Relaxed structures from a DFT study of Zn on W's site in free-standing monolayer 2H-WSe2

They can include metastable forms and reference structures, such as a clean host or a free molecule. Learned potentials proposed many of the starting structures, and made any amorphous part.

A slab (Se72W35Zn), relaxed in HSE06:
108
Lattice="19.7233 0 0 -9.8616 17.0809 0 0 0 19" pbc="T T F"
Se 6.562 1.896 7.837
Se 9.857 1.899 7.834
Se 13.139 1.899 7.833
Se 16.439 1.901 7.842
Se 0.007 2.054 7.835
Se 4.923 4.735 7.837
Se 8.211 4.741 7.839
Se 11.5 4.744 7.835
Se 14.786 4.744 7.84
Se -1.655 4.799 7.833
Se 1.655 4.838 7.806
Se -3.294 7.604 7.831
Se -0.004 7.622 7.833
Se 3.294 7.612 7.835
Se 6.573 7.586 7.834
Se 9.859 7.586 7.835
Se 13.144 7.588 7.832
Se -4.924 10.426 7.83
Se -1.639 10.441 7.83
Se 1.644 10.446 7.83
Se 4.925 10.435 7.831
Se 8.213 10.428 7.832
Se 11.501 10.432 7.839
Se -6.534 13.248 7.832
Se -3.264 13.267 7.833
Se 0.007 13.283 7.83
Se 3.279 13.281 7.831
Se 6.552 13.256 7.833
Se 9.866 13.282 7.84
Se -8.081 16.059 7.833
Se -4.846 16.096 7.804
Se -1.624 16.128 7.836
Se 1.638 16.129 7.831
Se 4.894 16.126 7.833
Se 3.223 1.861 7.893
Se 8.163 16.1 7.859
Zn 0.056 0.032 9.495
W 9.868 0.001 9.497
W 13.126 0.002 9.498
W 4.921 2.842 9.501
W 8.21 2.84 9.498
W 11.499 2.847 9.497
W 14.781 2.84 9.5
W 18.023 2.927 9.502
W 1.599 3.012 9.503
W -3.296 5.719 9.499
W 0.011 5.735 9.5
W 3.292 5.718 9.499
W 6.564 5.691 9.498
W 9.857 5.69 9.497
W 13.143 5.695 9.497
W 4.935 8.546 9.497
W 8.215 8.534 9.497
W 11.504 8.533 9.497
W 14.788 8.538 9.497
W -1.65 8.554 9.497
W 1.644 8.559 9.497
W -6.557 11.367 9.498
W -3.279 11.375 9.496
W 0.003 11.389 9.496
W 3.284 11.388 9.496
W 6.565 11.366 9.498
W 9.85 11.38 9.498
W 11.544 14.144 9.5
W -4.891 14.223 9.499
W -1.628 14.226 9.497
W 1.642 14.231 9.496
W 4.911 14.223 9.498
W 8.181 14.199 9.501
W -6.456 16.96 9.501
W -3.266 17.073 9.499
W 6.527 17.063 9.502
Se 3.225 1.861 11.11
Se 8.163 16.098 11.143
Se 6.564 1.896 11.162
Se 9.857 1.899 11.161
Se 13.137 1.899 11.164
Se 16.436 1.902 11.16
Se 0.006 2.055 11.17
Se 4.924 4.737 11.162
Se 8.212 4.741 11.157
Se 11.499 4.745 11.159
Se 14.785 4.745 11.157
Se -1.656 4.802 11.167
Se 1.656 4.841 11.196
Se -3.294 7.606 11.164
Se -0.004 7.625 11.162
Se 3.294 7.614 11.16
Se 6.573 7.587 11.161
Se 9.859 7.586 11.159
Se 13.144 7.589 11.161
Se -4.923 10.426 11.163
Se -1.639 10.442 11.162
Se 1.644 10.447 11.162
Se 4.924 10.435 11.163
Se 8.213 10.427 11.163
Se 11.502 10.431 11.157
Se -6.534 13.247 11.165
Se -3.262 13.266 11.161
Se 0.007 13.282 11.162
Se 3.278 13.28 11.163
Se 6.55 13.254 11.165
Se 9.866 13.28 11.16
Se -8.083 16.06 11.166
Se -4.844 16.094 11.195
Se -1.622 16.127 11.16
Se 1.637 16.128 11.163
Se 4.891 16.125 11.165

A slab (Se72W35Zn, net moment 4 μB), relaxed in HSE06:
108
Lattice="19.7233 0 0 -9.8616 17.0809 0 0 0 19" pbc="T T F"
Se 6.585 1.898 7.84
Se 9.868 1.897 7.837
Se 13.154 1.893 7.84
Se 0.031 2.023 7.834
Se 8.225 4.743 7.84
Se 11.512 4.74 7.84
Se 14.799 4.742 7.84
Se -1.646 4.801 7.821
Se 1.66 4.816 7.816
Se 4.941 4.753 7.838
Se -3.289 7.605 7.837
Se 0 7.616 7.839
Se 3.293 7.609 7.836
Se 6.579 7.588 7.837
Se 9.866 7.585 7.84
Se 13.152 7.585 7.837
Se -4.926 10.431 7.838
Se -1.643 10.443 7.835
Se 1.638 10.442 7.835
Se 4.919 10.425 7.836
Se 8.216 10.425 7.838
Se 11.511 10.428 7.84
Se 6.521 13.235 7.815
Se -6.533 13.258 7.803
Se -3.276 13.279 7.843
Se -0.004 13.282 7.835
Se 3.267 13.273 7.839
Se 8.13 16.043 7.837
Se -4.888 16.109 7.803
Se -1.635 16.131 7.838
Se 1.632 16.127 7.837
Se 4.883 16.105 7.821
Se 3.287 1.908 7.857
Se 16.46 1.884 7.861
Se 9.853 13.278 7.857
Se -8.189 16.113 7.926
W 9.862 0.002 9.501
Zn 19.562 0.098 9.496
W 8.228 2.844 9.501
W 11.51 2.842 9.501
W 14.797 2.844 9.501
W -1.649 2.948 9.5
W 4.947 2.856 9.5
W 1.681 2.972 9.5
W -3.286 5.714 9.501
W 0.005 5.723 9.501
W 3.298 5.721 9.501
W 6.582 5.696 9.501
W 9.868 5.689 9.501
W 13.155 5.691 9.501
W 4.935 8.538 9.501
W 8.219 8.532 9.501
W 11.512 8.533 9.501
W 14.791 8.539 9.501
W -1.647 8.555 9.502
W 1.647 8.554 9.502
W -6.563 11.384 9.501
W -3.284 11.38 9.501
W -0.003 11.389 9.502
W 3.277 11.378 9.502
W 6.556 11.365 9.501
W 9.861 11.366 9.5
W -8.14 14.133 9.499
W 8.129 14.137 9.5
W -4.925 14.23 9.5
W -1.636 14.234 9.501
W 1.63 14.23 9.502
W 4.909 14.215 9.501
W 6.486 17.035 9.5
W -6.45 17.063 9.499
W -3.28 17.072 9.501
W 3.271 17.069 9.501
Se 3.287 1.908 11.143
Se 16.461 1.884 11.139
Se 9.853 13.278 11.143
Se -8.19 16.114 11.071
Se 6.584 1.898 11.161
Se 9.868 1.898 11.165
Se 13.154 1.893 11.162
Se 0.031 2.02 11.163
Se 8.225 4.743 11.162
Se 11.512 4.74 11.162
Se 14.799 4.742 11.162
Se -1.645 4.799 11.18
Se 1.66 4.815 11.185
Se 4.94 4.752 11.163
Se -3.289 7.604 11.166
Se 0 7.615 11.163
Se 3.293 7.608 11.166
Se 6.579 7.588 11.165
Se 9.866 7.585 11.162
Se 13.152 7.585 11.165
Se -4.926 10.432 11.164
Se -1.643 10.443 11.168
Se 1.638 10.442 11.168
Se 4.92 10.425 11.166
Se 8.216 10.425 11.163
Se 11.51 10.429 11.161
Se 6.522 13.235 11.186
Se -6.534 13.259 11.197
Se -3.277 13.279 11.159
Se -0.004 13.282 11.168
Se 3.267 13.273 11.163
Se 8.133 16.044 11.161
Se -4.889 16.109 11.197
Se -1.636 16.131 11.164
Se 1.632 16.127 11.166
Se 4.885 16.106 11.181

A slab (Se72W35Zn), relaxed in HSE06:
108
Lattice="19.7233 0 0 -9.8616 17.0809 0 0 0 19" pbc="T T F"
Se 3.291 1.902 7.847
Se 6.586 1.899 7.835
Se 9.87 1.898 7.835
Se 13.164 1.894 7.838
Se 0.014 2.042 7.837
Se 8.226 4.743 7.836
Se 11.515 4.739 7.84
Se 14.804 4.733 7.838
Se -1.648 4.824 7.811
Se 1.662 4.815 7.819
Se 4.94 4.752 7.836
Se -3.291 7.608 7.838
Se 0.003 7.621 7.835
Se 3.294 7.61 7.831
Se 6.58 7.588 7.835
Se 9.867 7.585 7.837
Se 13.152 7.584 7.835
Se -4.926 10.433 7.834
Se -1.645 10.445 7.832
Se 1.636 10.442 7.833
Se 4.919 10.423 7.831
Se 8.216 10.426 7.837
Se 11.509 10.427 7.835
Se 6.522 13.234 7.819
Se -6.546 13.257 7.821
Se -3.28 13.281 7.837
Se -0.007 13.282 7.832
Se 3.263 13.268 7.836
Se 9.86 13.279 7.847
Se 8.099 16.047 7.834
Se -8.161 16.097 7.836
Se -4.893 16.121 7.821
Se -1.637 16.13 7.833
Se 1.627 16.127 7.838
Se 4.859 16.096 7.812
Se 16.499 1.862 7.884
W 9.857 0.002 9.499
Zn 19.688 0.021 9.479
W 8.229 2.846 9.498
W 11.516 2.838 9.499
W 14.807 2.838 9.501
W 4.946 2.853 9.497
W -1.603 2.99 9.502
W 1.695 2.96 9.497
W -3.288 5.712 9.5
W -0.001 5.731 9.499
W 3.3 5.726 9.498
W 6.582 5.695 9.498
W 9.868 5.689 9.499
W 13.162 5.689 9.499
W 4.934 8.538 9.498
W 8.221 8.532 9.498
W 11.512 8.531 9.498
W 14.788 8.542 9.499
W -1.644 8.558 9.499
W 1.649 8.555 9.499
W -6.564 11.374 9.498
W -3.284 11.384 9.498
W -0.005 11.39 9.499
W 3.278 11.375 9.499
W 6.553 11.36 9.498
W 9.864 11.371 9.497
W 8.146 14.133 9.497
W -8.167 14.178 9.494
W -4.921 14.228 9.497
W -1.64 14.233 9.498
W 1.628 14.226 9.499
W 4.898 14.215 9.499
W 6.472 16.973 9.501
W -6.501 17.064 9.494
W -3.271 17.077 9.497
W 3.271 17.072 9.5
Se 3.29 1.9 11.144
Se 16.498 1.862 11.119
Se 9.861 13.281 11.145
Se -8.171 16.104 11.143
Se 6.585 1.899 11.16
Se 9.869 1.898 11.163
Se 13.163 1.894 11.162
Se 0.015 2.039 11.156
Se 8.226 4.743 11.16
Se 11.514 4.739 11.158
Se 14.803 4.734 11.162
Se -1.648 4.826 11.189
Se 1.662 4.814 11.177
Se 4.94 4.751 11.159
Se -3.291 7.609 11.161
Se 0.003 7.621 11.162
Se 3.294 7.609 11.166
Se 6.58 7.588 11.162
Se 9.867 7.585 11.16
Se 13.152 7.585 11.163
Se -4.927 10.434 11.163
Se -1.645 10.446 11.166
Se 1.637 10.442 11.164
Se 4.919 10.423 11.166
Se 8.217 10.427 11.159
Se 11.509 10.428 11.16
Se 6.525 13.234 11.177
Se -6.549 13.26 11.171
Se -3.281 13.282 11.159
Se -0.008 13.282 11.166
Se 3.263 13.267 11.162
Se 8.105 16.049 11.156
Se -4.896 16.122 11.171
Se -1.638 16.13 11.163
Se 1.626 16.127 11.161
Se 4.859 16.095 11.188

A slab (Se72W35Zn, charge +2), relaxed in HSE06:
108
Lattice="19.7233 0 0 -9.8616 17.0809 0 0 0 19" pbc="T T F"
Se 6.577 1.902 7.835
Se 9.862 1.903 7.83
Se 13.147 1.901 7.835
Se 0.001 2.035 7.844
Se 4.936 4.745 7.835
Se 8.22 4.745 7.838
Se 11.504 4.745 7.838
Se 14.789 4.745 7.835
Se -1.657 4.821 7.81
Se 1.657 4.821 7.81
Se -3.295 7.605 7.836
Se 0 7.617 7.838
Se 3.295 7.605 7.836
Se 6.58 7.588 7.83
Se 9.862 7.59 7.838
Se 13.144 7.588 7.83
Se -4.923 10.424 7.836
Se -1.639 10.441 7.83
Se 1.64 10.441 7.83
Se 4.924 10.424 7.836
Se 8.22 10.434 7.835
Se 11.504 10.434 7.835
Se -6.514 13.235 7.808
Se 6.515 13.235 7.809
Se -3.265 13.272 7.838
Se 0 13.28 7.83
Se 3.266 13.272 7.838
Se -8.098 16.062 7.842
Se -4.857 16.106 7.809
Se -1.627 16.132 7.836
Se 1.628 16.132 7.836
Se 4.858 16.106 7.81
Se 8.099 16.063 7.843
Se 3.259 1.881 7.866
Se 16.465 1.881 7.866
Se 9.862 13.318 7.865
Zn -0.001 0.002 9.494
W 6.591 -0.001 9.5
W 9.862 0.013 9.501
W 13.133 -0.001 9.501
W 4.936 2.849 9.5
W 8.222 2.843 9.501
W 11.502 2.843 9.501
W 14.788 2.849 9.501
W -1.65 2.986 9.501
W 1.651 2.987 9.5
W -3.294 5.708 9.501
W 0 5.718 9.501
W 3.295 5.708 9.501
W 6.574 5.698 9.501
W 9.862 5.693 9.501
W 13.151 5.698 9.501
W 4.942 8.534 9.501
W 8.214 8.539 9.501
W 11.51 8.539 9.5
W 14.782 8.534 9.5
W -1.648 8.555 9.501
W 1.649 8.555 9.501
W -6.566 11.374 9.5
W -3.277 11.376 9.5
W 0 11.387 9.501
W 3.278 11.376 9.5
W 6.566 11.374 9.5
W 9.862 11.382 9.5
W -8.1 14.158 9.498
W -4.91 14.222 9.5
W -1.629 14.231 9.501
W 1.629 14.231 9.501
W 4.911 14.222 9.5
W 8.1 14.158 9.501
W -6.45 17.016 9.5
W 6.451 17.016 9.5
Se 3.259 1.881 11.135
Se 16.465 1.881 11.135
Se 9.862 13.319 11.134
Se 6.577 1.901 11.166
Se 9.862 1.903 11.171
Se 13.147 1.901 11.166
Se 0 2.035 11.155
Se 4.935 4.744 11.166
Se 8.22 4.745 11.163
Se 11.504 4.745 11.163
Se 14.789 4.745 11.166
Se -1.657 4.821 11.191
Se 1.657 4.821 11.191
Se -3.295 7.605 11.165
Se 0 7.617 11.163
Se 3.296 7.605 11.165
Se 6.58 7.588 11.171
Se 9.862 7.59 11.163
Se 13.144 7.588 11.171
Se -4.923 10.425 11.165
Se -1.639 10.441 11.171
Se 1.64 10.441 11.171
Se 4.924 10.424 11.165
Se 8.221 10.434 11.166
Se 11.503 10.434 11.166
Se -6.515 13.236 11.191
Se 6.515 13.235 11.192
Se -3.266 13.273 11.163
Se 0 13.28 11.171
Se 3.266 13.272 11.163
Se -8.101 16.065 11.153
Se -4.858 16.106 11.191
Se -1.628 16.132 11.165
Se 1.628 16.132 11.165
Se 4.859 16.106 11.191
Se 8.101 16.063 11.155

A slab (Se72W35Zn, charge -1, net moment 3 μB), relaxed in r2SCAN+rVV10:
108
Lattice="19.7951 0 0 -9.8975 17.143 0 0 0 19" pbc="T T F"
Se 6.599 1.906 7.838
Se 9.897 1.908 7.835
Se 13.196 1.906 7.836
Se 0.001 2.003 7.843
Se -1.657 4.822 7.816
Se 1.658 4.821 7.817
Se 4.948 4.765 7.838
Se 8.247 4.764 7.839
Se 11.547 4.764 7.838
Se 14.847 4.765 7.836
Se -3.302 7.635 7.833
Se 0 7.642 7.837
Se 3.302 7.635 7.834
Se 6.599 7.621 7.836
Se 9.898 7.622 7.838
Se 13.196 7.621 7.835
Se -4.938 10.469 7.833
Se -1.645 10.481 7.832
Se 1.645 10.481 7.832
Se 4.938 10.469 7.833
Se 8.247 10.479 7.836
Se 11.549 10.479 7.837
Se -6.552 13.299 7.816
Se -3.281 13.325 7.837
Se 0 13.331 7.832
Se 3.281 13.325 7.835
Se 6.553 13.3 7.815
Se -8.161 16.143 7.839
Se 8.164 16.144 7.84
Se -4.894 16.171 7.816
Se -1.637 16.189 7.833
Se 1.636 16.189 7.833
Se 4.895 16.171 7.814
Se 3.28 1.896 7.86
Se 16.516 1.896 7.859
Se 9.898 13.358 7.858
Zn -0.001 0.002 9.494
W 9.898 0.003 9.501
W 4.95 2.86 9.502
W 8.249 2.857 9.502
W 11.546 2.857 9.501
W 14.845 2.86 9.5
W -1.66 2.967 9.5
W 1.66 2.966 9.501
W -3.302 5.74 9.501
W 0 5.743 9.501
W 3.302 5.74 9.502
W 6.597 5.719 9.502
W 9.898 5.717 9.501
W 13.198 5.719 9.501
W -4.949 8.574 9.501
W -1.652 8.586 9.501
W 1.652 8.586 9.501
W 4.949 8.574 9.501
W 8.246 8.574 9.501
W 11.55 8.574 9.501
W -6.579 11.417 9.501
W -3.289 11.423 9.501
W 0 11.431 9.501
W 3.29 11.423 9.501
W 6.579 11.417 9.5
W 9.898 11.429 9.5
W -8.16 14.225 9.499
W 8.161 14.225 9.498
W -4.926 14.275 9.501
W -1.637 14.284 9.501
W 1.638 14.284 9.5
W 4.926 14.275 9.499
W -6.5 17.101 9.5
W -3.277 17.136 9.501
W 3.278 17.136 9.5
W 6.5 17.101 9.498
Se 3.279 1.895 11.141
Se 16.516 1.895 11.14
Se 9.897 13.359 11.14
Se 6.598 1.906 11.165
Se 9.898 1.908 11.167
Se 13.197 1.906 11.164
Se -0.001 2.003 11.157
Se -1.658 4.821 11.185
Se 1.657 4.821 11.186
Se 4.948 4.765 11.166
Se 8.248 4.764 11.165
Se 11.548 4.764 11.164
Se 14.848 4.765 11.164
Se -3.302 7.635 11.169
Se 0 7.642 11.166
Se 3.302 7.635 11.169
Se 6.6 7.621 11.167
Se 9.898 7.622 11.164
Se 13.196 7.621 11.167
Se -4.939 10.47 11.169
Se -1.645 10.481 11.171
Se 1.646 10.481 11.17
Se 4.939 10.47 11.169
Se 8.247 10.48 11.164
Se 11.548 10.48 11.165
Se -6.554 13.301 11.185
Se -3.281 13.326 11.166
Se 0.001 13.331 11.17
Se 3.282 13.326 11.165
Se 6.554 13.301 11.184
Se -8.167 16.146 11.155
Se 8.166 16.146 11.154
Se -4.896 16.171 11.185
Se -1.636 16.189 11.169
Se 1.637 16.189 11.168
Se 4.896 16.171 11.184

A slab (Se72W35Zn, charge -1, net moment 1 μB), relaxed in r2SCAN+rVV10:
108
Lattice="19.7951 0 0 -9.8975 17.143 0 0 0 19" pbc="T T F"
Se 6.6 1.903 7.837
Se 9.899 1.905 7.834
Se 13.197 1.903 7.835
Se 0.003 1.998 7.845
Se -1.655 4.815 7.818
Se 1.66 4.818 7.816
Se 4.949 4.762 7.837
Se 8.249 4.761 7.838
Se 11.548 4.761 7.837
Se 14.848 4.763 7.835
Se -3.299 7.631 7.832
Se 0.002 7.638 7.835
Se 3.304 7.631 7.833
Se 6.601 7.617 7.835
Se 9.899 7.619 7.837
Se 13.197 7.618 7.834
Se -4.936 10.465 7.832
Se -1.643 10.477 7.831
Se 1.648 10.477 7.831
Se 4.94 10.466 7.832
Se 8.249 10.475 7.836
Se 11.55 10.476 7.836
Se -6.549 13.295 7.816
Se -3.278 13.321 7.835
Se 0.003 13.327 7.831
Se 3.283 13.322 7.834
Se 6.555 13.296 7.815
Se -8.152 16.135 7.838
Se 8.168 16.141 7.844
Se -4.891 16.167 7.816
Se -1.634 16.185 7.833
Se 1.639 16.185 7.831
Se 4.9 16.169 7.816
Se 3.281 1.892 7.86
Se 16.514 1.895 7.855
Se 9.9 13.355 7.859
W 9.9 -0.001 9.5
W 4.952 2.857 9.501
W 8.251 2.854 9.501
W 11.547 2.854 9.5
W 14.846 2.857 9.499
W -1.665 2.957 9.5
W 1.661 2.963 9.501
W -3.301 5.736 9.5
W 0.003 5.74 9.5
W 3.304 5.737 9.501
W 6.599 5.715 9.501
W 9.899 5.713 9.5
W 13.199 5.715 9.5
W -4.947 8.569 9.5
W -1.65 8.582 9.5
W 1.654 8.582 9.5
W 4.95 8.57 9.501
W 8.248 8.571 9.5
W 11.551 8.571 9.5
W -6.576 11.412 9.5
W -3.287 11.419 9.5
W 0.002 11.427 9.5
W 3.292 11.42 9.5
W 6.581 11.413 9.5
W 9.899 11.426 9.5
W -8.158 14.22 9.499
W 8.162 14.222 9.499
W -4.921 14.27 9.5
W -1.635 14.28 9.5
W 1.641 14.28 9.499
W 4.928 14.27 9.499
Zn -9.887 17.136 9.497
W -6.497 17.098 9.499
W -3.274 17.132 9.501
W 3.279 17.133 9.499
W 6.504 17.107 9.499
Se 3.281 1.891 11.141
Se 16.513 1.894 11.144
Se 9.9 13.356 11.14
Se 6.6 1.902 11.165
Se 9.9 1.905 11.166
Se 13.197 1.903 11.163
Se 0.002 1.999 11.156
Se -1.656 4.815 11.182
Se 1.659 4.818 11.185
Se 4.949 4.762 11.165
Se 8.249 4.761 11.164
Se 11.549 4.761 11.163
Se 14.848 4.762 11.164
Se -3.3 7.63 11.168
Se 0.002 7.638 11.165
Se 3.304 7.632 11.169
Se 6.601 7.618 11.166
Se 9.899 7.619 11.163
Se 13.197 7.617 11.166
Se -4.936 10.465 11.168
Se -1.643 10.477 11.169
Se 1.648 10.478 11.169
Se 4.94 10.467 11.168
Se 8.249 10.476 11.164
Se 11.55 10.476 11.164
Se -6.55 13.296 11.183
Se -3.278 13.321 11.165
Se 0.003 13.327 11.169
Se 3.284 13.322 11.164
Se 6.555 13.297 11.184
Se -8.156 16.137 11.157
Se 8.168 16.142 11.154
Se -4.892 16.167 11.184
Se -1.633 16.185 11.168
Se 1.64 16.185 11.167
Se 4.9 16.169 11.181

A slab (Se72W35Zn, charge -1, net moment 3 μB), relaxed in HSE06:
108
Lattice="19.7233 0 0 -9.8616 17.0809 0 0 0 19" pbc="T T F"
Se 6.576 1.896 7.84
Se 9.862 1.899 7.838
Se 13.148 1.896 7.84
Se 0 2.005 7.844
Se 4.93 4.747 7.84
Se 8.218 4.744 7.841
Se 11.506 4.744 7.841
Se 14.793 4.746 7.84
Se -1.652 4.805 7.819
Se 1.652 4.805 7.818
Se -3.29 7.606 7.836
Se 0 7.613 7.839
Se 3.29 7.606 7.836
Se 6.576 7.591 7.838
Se 9.862 7.592 7.841
Se 13.148 7.591 7.838
Se -4.92 10.428 7.836
Se -1.639 10.441 7.834
Se 1.639 10.441 7.834
Se 4.92 10.428 7.836
Se 8.216 10.438 7.84
Se 11.507 10.438 7.84
Se -6.526 13.247 7.818
Se 6.526 13.247 7.819
Se -3.268 13.274 7.839
Se 0 13.28 7.834
Se 3.268 13.274 7.839
Se -8.123 16.077 7.841
Se -4.874 16.109 7.818
Se -1.629 16.127 7.836
Se 1.63 16.127 7.836
Se 4.874 16.109 7.819
Se 8.124 16.077 7.842
Se 3.269 1.887 7.865
Se 16.455 1.887 7.866
Se 9.862 13.306 7.865
Zn -0.002 0.001 9.496
W 9.862 0 9.5
W 4.935 2.849 9.5
W 8.22 2.845 9.5
W 11.504 2.845 9.5
W 14.789 2.849 9.501
W -1.656 2.959 9.501
W 1.656 2.959 9.5
W -3.29 5.719 9.5
W 0 5.723 9.5
W 3.291 5.719 9.5
W 6.574 5.696 9.5
W 9.862 5.694 9.5
W 13.15 5.696 9.5
W -4.931 8.54 9.5
W 4.931 8.54 9.5
W 8.216 8.54 9.5
W 11.508 8.54 9.5
W -1.646 8.553 9.5
W 1.646 8.553 9.5
W -6.554 11.372 9.5
W -3.277 11.379 9.5
W 0 11.387 9.5
W 3.277 11.379 9.5
W 6.554 11.371 9.5
W 9.862 11.383 9.5
W -8.127 14.168 9.499
W -4.905 14.219 9.5
W -1.631 14.229 9.5
W 1.631 14.229 9.5
W 4.905 14.219 9.5
W 8.127 14.167 9.5
W -6.471 17.035 9.499
W 6.471 17.035 9.5
W -3.263 17.071 9.5
W 3.263 17.071 9.501
Se 3.269 1.887 11.135
Se 16.455 1.887 11.136
Se 9.862 13.307 11.135
Se 6.576 1.896 11.16
Se 9.862 1.899 11.162
Se 13.148 1.896 11.161
Se 0 2.006 11.157
Se 4.93 4.746 11.16
Se 8.218 4.744 11.16
Se 11.505 4.744 11.16
Se 14.793 4.746 11.161
Se -1.652 4.805 11.182
Se 1.652 4.805 11.182
Se -3.29 7.606 11.165
Se 0 7.613 11.162
Se 3.29 7.606 11.165
Se 6.576 7.591 11.162
Se 9.862 7.592 11.16
Se 13.148 7.591 11.162
Se -4.92 10.428 11.165
Se -1.639 10.441 11.166
Se 1.639 10.441 11.166
Se 4.92 10.428 11.165
Se 8.216 10.438 11.161
Se 11.507 10.438 11.16
Se -6.526 13.248 11.182
Se 6.526 13.247 11.182
Se -3.268 13.274 11.162
Se 0 13.28 11.166
Se 3.268 13.274 11.162
Se -8.126 16.079 11.155
Se -4.874 16.109 11.182
Se -1.63 16.127 11.165
Se 1.63 16.127 11.165
Se 4.874 16.109 11.182
Se 8.126 16.078 11.156

A slab (Se72W35Zn, charge -1, net moment 1 μB), relaxed in HSE06:
108
Lattice="19.7233 0 0 -9.8616 17.0809 0 0 0 19" pbc="T T F"
Se 6.576 1.897 7.839
Se 9.862 1.899 7.838
Se 13.147 1.897 7.84
Se 0.001 2.004 7.847
Se 4.931 4.747 7.838
Se 8.218 4.745 7.84
Se 11.505 4.745 7.84
Se 14.793 4.747 7.84
Se -1.652 4.802 7.821
Se 1.653 4.806 7.818
Se -3.29 7.605 7.835
Se 0 7.613 7.838
Se 3.29 7.606 7.835
Se 6.576 7.591 7.838
Se 9.862 7.592 7.84
Se 13.148 7.591 7.838
Se -4.92 10.428 7.836
Se -1.639 10.44 7.834
Se 1.639 10.441 7.834
Se 4.919 10.428 7.835
Se 8.216 10.437 7.839
Se 11.507 10.438 7.84
Se -6.525 13.247 7.819
Se 6.525 13.246 7.819
Se -3.267 13.273 7.838
Se 0 13.28 7.834
Se 3.268 13.274 7.838
Se -8.116 16.073 7.841
Se -4.872 16.109 7.819
Se -1.629 16.127 7.836
Se 1.63 16.127 7.836
Se 4.876 16.11 7.822
Se 8.123 16.076 7.843
Se 3.27 1.887 7.864
Se 16.452 1.889 7.863
Se 9.862 13.307 7.865
W 9.862 0 9.5
W 4.935 2.85 9.499
W 8.22 2.845 9.5
W 11.503 2.846 9.5
W 14.788 2.849 9.501
W -1.662 2.953 9.501
W 1.656 2.96 9.5
W -3.291 5.719 9.5
W 0.001 5.723 9.5
W 3.291 5.72 9.499
W 6.574 5.696 9.499
W 9.862 5.694 9.5
W 13.149 5.696 9.5
W -4.931 8.54 9.5
W 4.931 8.54 9.5
W 8.216 8.54 9.5
W 11.507 8.54 9.5
W -1.646 8.553 9.5
W 1.646 8.553 9.5
W -6.554 11.371 9.5
W -3.277 11.379 9.5
W 0 11.387 9.5
W 3.277 11.379 9.5
W 6.554 11.37 9.5
W 9.861 11.383 9.5
W -8.127 14.166 9.499
W -4.904 14.219 9.5
W -1.631 14.229 9.5
W 1.632 14.229 9.5
W 4.905 14.218 9.501
W 8.125 14.168 9.501
W -6.469 17.037 9.499
W 6.473 17.043 9.501
Zn -9.854 17.074 9.498
W -3.262 17.071 9.5
W 3.263 17.072 9.501
Se 3.27 1.887 11.135
Se 16.451 1.889 11.14
Se 9.862 13.307 11.135
Se 6.576 1.897 11.16
Se 9.861 1.899 11.162
Se 13.146 1.897 11.161
Se 0.002 2.006 11.156
Se 4.931 4.747 11.16
Se 8.218 4.745 11.159
Se 11.505 4.745 11.16
Se 14.792 4.747 11.161
Se -1.651 4.803 11.18
Se 1.653 4.806 11.182
Se -3.29 7.605 11.165
Se 0 7.613 11.162
Se 3.29 7.606 11.164
Se 6.575 7.591 11.161
Se 9.862 7.592 11.16
Se 13.148 7.591 11.162
Se -4.92 10.428 11.164
Se -1.639 10.44 11.166
Se 1.639 10.44 11.166
Se 4.919 10.428 11.165
Se 8.216 10.437 11.161
Se 11.507 10.438 11.16
Se -6.525 13.247 11.181
Se 6.526 13.246 11.182
Se -3.267 13.274 11.162
Se 0 13.28 11.166
Se 3.268 13.274 11.162
Se -8.119 16.076 11.155
Se -4.873 16.109 11.18
Se -1.629 16.127 11.164
Se 1.63 16.127 11.165
Se 4.876 16.11 11.18
Se 8.124 16.076 11.157
